Relaxed structures: F-43m GaAs(110) on P6322 CaTa4O11(11-20)

6 cells of GaAs(110) on 1 of CaTa4O11(11-20), with [001] along [1-100]; the film is strained by +2.4% and −4.9% in the plane and +1.6% along its normal. The learned potential PET-MAD placed the film on the substrate, for up to three pairs of terminations. DFT then relaxed up to 6 Å on each side of the interface, with the rest of the substrate held and the rest of the film rigid, and the same atoms of each slab alone.

The interface (As72Ca12Ga72O132Ta48), relaxed in r2SCAN+rVV10:
336
Lattice="10.7429 0 0 0 12.2757 0 0 0 57.6" pbc="T T F"
O 1.983 4.769 7.062
O 8.697 7.563 7.123
O 2.785 1.218 7.703
O 7.842 10.995 7.763
O 8.667 4.186 8.037
O 1.931 8.107 8.054
O 5.326 0.01 8.23
Ta 8.698 6.116 8.189
Ta 1.929 6.174 8.183
Ca 1.54 2.941 8.38
O 10.681 6.133 8.49
Ca 9.132 9.335 8.509
O 7.667 1.763 8.648
O 2.982 10.507 8.672
Ta 7.121 0.006 8.823
O 10.337 1.727 8.771
O 0.325 10.58 8.808
Ta 3.526 12.258 8.818
O 6.87 6.218 8.923
O 3.664 6.14 9.049
Ta 10.719 0.029 9.484
Ta 8.74 3.124 9.682
Ta 1.848 9.158 9.7
O 1.789 0.527 9.902
O 1.652 5.329 9.942
O 8.907 11.811 9.904
O 8.924 6.783 10.008
O 10.189 4.198 10.329
O 0.397 8.047 10.31
O 4.022 0.112 10.726
O 7.52 4.226 10.673
Ta 10.678 6.1 10.747
O 3.058 8.116 10.738
O 6.646 12.14 10.711
Ta 7.062 6.22 10.82
Ta 3.285 6.057 10.952
O 5.243 6.164 11.207
O 8.643 1.877 11.267
O 1.964 10.438 11.272
O 3.452 4.225 11.421
O 7.225 8.051 11.382
O 10.72 0.056 11.47
Ta 2.003 0.028 11.892
Ta 8.716 12.262 11.897
O 2.342 1.89 12.049
O 8.379 10.402 12.027
O 1.395 6.212 12.137
Ta 5.355 12.267 12.191
O 9.559 6.038 12.29
O 5.101 1.914 12.438
O 5.634 10.356 12.453
Ca 7.159 3.143 12.935
O 7.147 5.731 12.898
Ca 3.574 9.15 12.94
Ta 7.166 9.179 12.947
O 7.152 0.492 12.991
Ta 3.578 3.072 12.961
O 3.589 6.582 12.956
O 3.57 11.773 12.993
O 5.079 4.222 13.572
O 5.664 8.054 13.572
O 1.33 0 13.747
O 9.413 0 13.747
Ta 5.371 6.138 13.849
O 2.318 4.222 13.979
O 8.425 8.054 13.979
Ta 1.932 6.138 14.095
Ta 8.811 6.138 14.095
O 5.371 0 14.544
O 8.717 4.222 14.487
O 0 6.138 14.515
O 2.026 8.054 14.487
O 3.346 1.916 14.573
O 7.397 10.359 14.573
Ta 3.439 0 14.965
Ta 7.303 0 14.965
O 7.69 1.916 15.08
O 3.053 10.359 15.08
Ta 0 0 15.21
O 4.041 6.138 15.312
O 6.702 6.138 15.312
O 10.45 1.916 15.487
O 0.293 10.359 15.487
O 1.79 0.428 16.08
Ca 1.79 3.069 16.08
Ta 8.952 3.069 16.08
O 1.79 5.71 16.08
O 8.952 6.566 16.08
Ta 1.79 9.207 16.08
Ca 8.952 9.207 16.08
O 8.952 11.848 16.08
O 10.45 4.222 16.674
O 0.293 8.054 16.674
O 4.041 0 16.848
O 6.702 0 16.848
Ta 0 6.138 16.951
O 7.69 4.222 17.081
O 3.053 8.054 17.081
Ta 3.439 6.138 17.196
Ta 7.303 6.138 17.196
O 0 0 17.646
O 3.346 4.222 17.588
O 5.371 6.138 17.616
O 7.397 8.054 17.588
O 8.717 1.916 17.674
O 2.026 10.359 17.674
Ta 1.932 0 18.066
Ta 8.811 0 18.066
O 2.318 1.916 18.181
O 8.425 10.359 18.181
Ta 5.371 0 18.311
O 1.33 6.138 18.414
O 9.413 6.138 18.414
O 5.079 1.916 18.588
O 5.664 10.359 18.588
O 7.162 0.428 19.181
Ta 3.581 3.069 19.181
Ca 7.162 3.069 19.181
O 7.162 5.71 19.181
O 3.581 6.566 19.181
Ca 3.581 9.207 19.181
Ta 7.162 9.207 19.181
O 3.581 11.848 19.181
O 5.079 4.222 19.775
O 5.664 8.054 19.775
O 1.33 0 19.949
O 9.413 0 19.949
Ta 5.371 6.138 20.052
O 2.318 4.222 20.182
O 8.425 8.054 20.182
Ta 1.932 6.138 20.297
Ta 8.811 6.138 20.297
O 8.781 4.19 20.603
O 0.014 6.153 20.611
O 2.025 8.088 20.673
O 5.354 0.004 20.827
O 3.385 1.934 20.782
O 7.407 10.352 20.784
Ta 3.44 0.002 21.154
O 7.73 1.9 21.249
Ta 7.332 12.268 21.191
O 3.062 10.393 21.314
Ta 10.741 0.011 21.418
O 4.057 6.143 21.55
O 6.754 6.125 21.52
O 10.517 1.947 21.568
O 0.281 10.348 21.648
O 1.816 0.51 22.208
Ca 1.782 3.107 22.198
Ta 9.051 3.068 22.161
O 8.987 6.601 22.245
Ta 1.73 9.197 22.233
Ca 8.993 9.162 22.228
O 1.807 5.666 22.253
O 8.954 11.848 22.325
O 10.474 4.212 22.883
O 0.31 8.056 22.925
O 6.661 0.023 23.018
O 7.644 4.124 23.081
O 3.123 8.134 23.197
O 3.899 0.012 23.32
Ta 7.455 5.999 23.398
Ta 0.005 6.117 23.396
Ta 3.314 6.255 23.435
O 0.041 0.023 23.722
O 8.812 1.936 23.82
O 5.41 6.255 23.829
O 7.469 8.006 23.913
O 2.047 10.335 23.889
O 3.447 4.291 23.959
Ta 1.873 12.23 24.214
Ta 8.815 0.083 24.395
O 2.257 2.005 24.372
O 9.263 6.035 24.527
O 1.48 6.169 24.524
O 5.6 10.241 24.484
O 8.445 10.383 24.495
Ta 5.42 0.032 24.574
O 5.018 2.029 24.878
Ca 7.184 2.962 25.047
Ca 3.564 9.145 25.202
Ta 7.027 9.3 25.167
Ta 3.503 3.026 25.303
O 6.982 5.233 25.25
O 7.13 0.496 25.388
O 3.705 6.809 25.379
Ta 5.434 6.156 25.849
O 9.658 0.153 26.047
O 1.917 12.184 26.012
O 5.872 8.038 26.158
O 4.537 11.868 26.161
O 4.595 4.453 26.474
Ga 3.262 12.147 27.515
As 2.441 2.278 27.686
As 7.711 10.211 27.699
Ga 8.996 0.096 27.781
As 2.112 6.15 27.832
As 2.126 9.973 27.775
As 7.595 2.13 27.853
As 7.515 6.145 27.955
Ga 3.638 4.32 28.261
Ga 8.756 8.165 28.405
Ga 8.731 4.115 28.466
Ga 3.328 8.071 28.551
As 4.91 0.029 29.728
As 10.464 0.033 29.794
Ga 1.092 2.08 29.813
Ga 6.35 10.332 29.844
Ga 6.367 1.998 29.946
Ga 1.044 10.243 29.921
As 10.504 4.131 30.047
Ga 1.092 6.174 30.012
As 5.142 4.123 30.104
Ga 6.443 6.165 30.142
As 5.131 8.21 30.088
As 10.442 8.193 30.084
Ga 3.801 0.021 31.922
Ga 9.162 0.033 31.933
As 2.383 2.044 31.938
As 7.732 10.302 31.925
As 7.746 2.029 31.982
Ga 3.704 4.098 32.043
Ga 9.098 4.057 32.043
As 2.412 6.174 32.045
As 2.376 10.287 31.985
As 7.837 6.155 32.086
Ga 3.705 8.248 32.061
Ga 9.061 8.259 32.067
As 5.09 0.027 34.033
As 10.461 0.027 34.033
Ga 1.055 2.072 34.033
Ga 6.426 2.072 34.033
As 5.09 4.119 34.033
As 10.461 4.119 34.033
Ga 1.055 6.164 34.033
Ga 6.426 6.164 34.033
As 5.09 8.211 34.033
As 10.461 8.211 34.033
Ga 1.055 10.256 34.033
Ga 6.426 10.256 34.033
Ga 3.74 0.026 36.062
Ga 9.112 0.026 36.062
As 2.404 2.073 36.062
As 7.775 2.073 36.062
Ga 3.74 4.118 36.062
Ga 9.112 4.118 36.062
As 2.404 6.165 36.062
As 7.775 6.165 36.062
Ga 3.74 8.21 36.062
Ga 9.112 8.21 36.062
As 2.404 10.257 36.062
As 7.775 10.257 36.062
As 5.09 0.027 38.091
As 10.461 0.027 38.091
Ga 1.055 2.072 38.091
Ga 6.426 2.072 38.091
As 5.09 4.119 38.091
As 10.461 4.119 38.091
Ga 1.055 6.164 38.091
Ga 6.426 6.164 38.091
As 5.09 8.211 38.091
As 10.461 8.211 38.091
Ga 1.055 10.256 38.091
Ga 6.426 10.256 38.091
Ga 3.74 0.026 40.12
Ga 9.112 0.026 40.12
As 2.404 2.073 40.12
As 7.775 2.073 40.12
Ga 3.74 4.118 40.12
Ga 9.112 4.118 40.12
As 2.404 6.165 40.12
As 7.775 6.165 40.12
Ga 3.74 8.21 40.12
Ga 9.112 8.21 40.12
As 2.404 10.257 40.12
As 7.775 10.257 40.12
As 5.09 0.027 42.149
As 10.461 0.027 42.149
Ga 1.055 2.072 42.149
Ga 6.426 2.072 42.149
As 5.09 4.119 42.149
As 10.461 4.119 42.149
Ga 1.055 6.164 42.149
Ga 6.426 6.164 42.149
As 5.09 8.211 42.149
As 10.461 8.211 42.149
Ga 1.055 10.256 42.149
Ga 6.426 10.256 42.149
Ga 3.74 0.026 44.178
Ga 9.112 0.026 44.178
As 2.404 2.073 44.178
As 7.775 2.073 44.178
Ga 3.74 4.118 44.178
Ga 9.112 4.118 44.178
As 2.404 6.165 44.178
As 7.775 6.165 44.178
Ga 3.74 8.21 44.178
Ga 9.112 8.21 44.178
As 2.404 10.257 44.178
As 7.775 10.257 44.178
As 5.065 0.027 46.225
As 10.436 0.027 46.225
Ga 1.04 2.073 46.186
Ga 6.411 2.073 46.186
As 5.065 4.119 46.225
As 10.436 4.119 46.225
Ga 1.04 6.165 46.186
Ga 6.411 6.165 46.186
As 5.065 8.211 46.225
As 10.436 8.211 46.225
Ga 1.04 10.257 46.186
Ga 6.411 10.257 46.186
As 2.403 2.07 48.213
As 7.774 2.07 48.213
As 2.403 6.162 48.213
As 7.774 6.162 48.213
As 2.403 10.254 48.213
As 7.774 10.254 48.213
Ga 3.754 0.025 48.322
Ga 9.125 0.025 48.322
Ga 3.754 4.116 48.322
Ga 9.125 4.116 48.322
Ga 3.754 8.208 48.322
Ga 9.125 8.208 48.322
Ga 0.646 2.07 49.867
Ga 6.017 2.07 49.867
Ga 0.646 6.161 49.867
Ga 6.017 6.161 49.867
Ga 0.646 10.253 49.867
Ga 6.017 10.253 49.867
As 4.865 0.022 50.525
As 10.237 0.022 50.525
As 4.865 4.114 50.525
As 10.237 4.114 50.525
As 4.865 8.206 50.525
As 10.237 8.206 50.525
